Relaxed structures: ScNi4Zn

In ScNi4Zn, every Zn atom was replaced by Ga, Cd or In. Each began in the structure of ScNi4Zn, and the atoms and the lattice relaxed within its symmetry.

ScNi4Zn (F-43m), relaxed in N12 (VASP):
{"group": "F-43m", "cell": {"a": 6.669}, "sites": [["Ni", "16e", 0.1243, 0.1243, 0.6243], ["Sc", "4a", 0, 0, 0], ["Zn", "4c", 0.25, 0.25, 0.25]]}

ScNi4Zn (F-43m), relaxed in WC (GPAW):
{"group": "F-43m", "cell": {"a": 6.673}, "sites": [["Ni", "16e", 0.1242, 0.1242, 0.6242], ["Sc", "4a", 0, 0, 0], ["Zn", "4c", 0.25, 0.25, 0.25]]}

ScNi4Zn (F-43m), relaxed in SCAN (GPAW):
{"group": "F-43m", "cell": {"a": 6.66}, "sites": [["Ni", "16e", 0.1241, 0.1241, 0.6241], ["Sc", "4a", 0, 0, 0], ["Zn", "4c", 0.25, 0.25, 0.25]]}

ScNi4Ga (F-43m), relaxed in N12 (VASP):
{"group": "F-43m", "cell": {"a": 6.68}, "sites": [["Ga", "4c", 0.25, 0.25, 0.25], ["Ni", "16e", 0.1243, 0.1243, 0.6243], ["Sc", "4a", 0, 0, 0]]}

ScNi4Ga (F-43m), relaxed in WC (GPAW):
{"group": "F-43m", "cell": {"a": 6.694}, "sites": [["Ga", "4c", 0.25, 0.25, 0.25], ["Ni", "16e", 0.1243, 0.1243, 0.6243], ["Sc", "4a", 0, 0, 0]]}

ScNi4Ga (F-43m), relaxed in SCAN (GPAW):
{"group": "F-43m", "cell": {"a": 6.675}, "sites": [["Ga", "4c", 0.25, 0.25, 0.25], ["Ni", "16e", 0.1241, 0.1241, 0.6241], ["Sc", "4a", 0, 0, 0]]}

ScNi4Ga (F-43m), relaxed in HISS (our DFT code):
{"group": "F-43m", "cell": {"a": 6.684}, "sites": [["Ga", "4c", 0.25, 0.25, 0.25], ["Ni", "16e", 0.1241, 0.1241, 0.6241], ["Sc", "4a", 0, 0, 0]]}

ScNi4Cd (F-43m), relaxed in N12 (VASP):
{"group": "F-43m", "cell": {"a": 6.796}, "sites": [["Cd", "4c", 0.25, 0.25, 0.25], ["Ni", "16e", 0.1247, 0.1247, 0.6247], ["Sc", "4a", 0, 0, 0]]}

ScNi4Cd (F-43m), relaxed in WC (GPAW):
{"group": "F-43m", "cell": {"a": 6.789}, "sites": [["Cd", "4c", 0.25, 0.25, 0.25], ["Ni", "16e", 0.1246, 0.1246, 0.6246], ["Sc", "4a", 0, 0, 0]]}

ScNi4Cd (F-43m), relaxed in SCAN (GPAW):
{"group": "F-43m", "cell": {"a": 6.783}, "sites": [["Cd", "4c", 0.25, 0.25, 0.25], ["Ni", "16e", 0.1244, 0.1244, 0.6244], ["Sc", "4a", 0, 0, 0]]}

ScNi4Cd (F-43m), relaxed in HSE06 (our DFT code):
{"group": "F-43m", "cell": {"a": 6.825}, "sites": [["Cd", "4c", 0.25, 0.25, 0.25], ["Ni", "16e", 0.1245, 0.1245, 0.6245], ["Sc", "4a", 0, 0, 0]]}

ScNi4Cd (F-43m), relaxed in HISS (our DFT code):
{"group": "F-43m", "cell": {"a": 6.802}, "sites": [["Cd", "4c", 0.25, 0.25, 0.25], ["Ni", "16e", 0.1245, 0.1245, 0.6245], ["Sc", "4a", 0, 0, 0]]}

ScNi4In (F-43m), relaxed in r2SCAN (our DFT code):
{"group": "F-43m", "cell": {"a": 6.835}, "sites": [["In", "4c", 0.25, 0.25, 0.25], ["Ni", "16e", 0.1245, 0.1245, 0.6245], ["Sc", "4a", 0, 0, 0]]}

ScNi4In (F-43m), relaxed in N12 (VASP):
{"group": "F-43m", "cell": {"a": 6.814}, "sites": [["In", "4c", 0.25, 0.25, 0.25], ["Ni", "16e", 0.1246, 0.1246, 0.6246], ["Sc", "4a", 0, 0, 0]]}

ScNi4In (F-43m), relaxed in WC (GPAW):
{"group": "F-43m", "cell": {"a": 6.815}, "sites": [["In", "4c", 0.25, 0.25, 0.25], ["Ni", "16e", 0.1247, 0.1247, 0.6247], ["Sc", "4a", 0, 0, 0]]}

ScNi4In (F-43m), relaxed in SCAN (GPAW):
{"group": "F-43m", "cell": {"a": 6.805}, "sites": [["In", "4c", 0.25, 0.25, 0.25], ["Ni", "16e", 0.1245, 0.1245, 0.6245], ["Sc", "4a", 0, 0, 0]]}

ScNi4In (F-43m), relaxed in HSE06 (our DFT code):
{"group": "F-43m", "cell": {"a": 6.842}, "sites": [["In", "4c", 0.25, 0.25, 0.25], ["Ni", "16e", 0.1245, 0.1245, 0.6245], ["Sc", "4a", 0, 0, 0]]}

ScNi4In (F-43m), relaxed in HISS (our DFT code):
{"group": "F-43m", "cell": {"a": 6.816}, "sites": [["In", "4c", 0.25, 0.25, 0.25], ["Ni", "16e", 0.1245, 0.1245, 0.6245], ["Sc", "4a", 0, 0, 0]]}

ScNi4Cd (F-43m), held on the lattice of ScNi4Zn, relaxed in r2SCAN (our DFT code):
{"group": "F-43m", "cell": {"a": 6.686}, "sites": [["Cd", "4c", 0.25, 0.25, 0.25], ["Ni", "16e", 0.1245, 0.1245, 0.6245], ["Sc", "4a", 0, 0, 0]]}

ScNi4Cd (F-43m), held on the lattice of ScNi4Zn, relaxed in PBEsol (our DFT code):
{"group": "F-43m", "cell": {"a": 6.661}, "sites": [["Cd", "4c", 0.25, 0.25, 0.25], ["Ni", "16e", 0.1246, 0.1246, 0.6246], ["Sc", "4a", 0, 0, 0]]}

ScNi4Cd (F-43m), held on the lattice of ScNi4Zn, relaxed in N12 (VASP):
{"group": "F-43m", "cell": {"a": 6.668}, "sites": [["Cd", "4c", 0.25, 0.25, 0.25], ["Ni", "16e", 0.1247, 0.1247, 0.6247], ["Sc", "4a", 0, 0, 0]]}

ScNi4Cd (F-43m), held on the lattice of ScNi4Zn, relaxed in WC (GPAW):
{"group": "F-43m", "cell": {"a": 6.673}, "sites": [["Cd", "4c", 0.25, 0.25, 0.25], ["Ni", "16e", 0.1246, 0.1246, 0.6246], ["Sc", "4a", 0, 0, 0]]}

ScNi4Cd (F-43m), held on the lattice of ScNi4Zn, relaxed in SCAN (GPAW):
{"group": "F-43m", "cell": {"a": 6.66}, "sites": [["Cd", "4c", 0.25, 0.25, 0.25], ["Ni", "16e", 0.1245, 0.1245, 0.6245], ["Sc", "4a", 0, 0, 0]]}

ScNi4Cd (F-43m), held on the lattice of ScNi4Zn, relaxed in HSE06 (our DFT code):
{"group": "F-43m", "cell": {"a": 6.705}, "sites": [["Cd", "4c", 0.25, 0.25, 0.25], ["Ni", "16e", 0.1245, 0.1245, 0.6245], ["Sc", "4a", 0, 0, 0]]}

ScNi4Cd (F-43m), held on the lattice of ScNi4Zn, relaxed in HISS (our DFT code):
{"group": "F-43m", "cell": {"a": 6.681}, "sites": [["Cd", "4c", 0.25, 0.25, 0.25], ["Ni", "16e", 0.1245, 0.1245, 0.6245], ["Sc", "4a", 0, 0, 0]]}
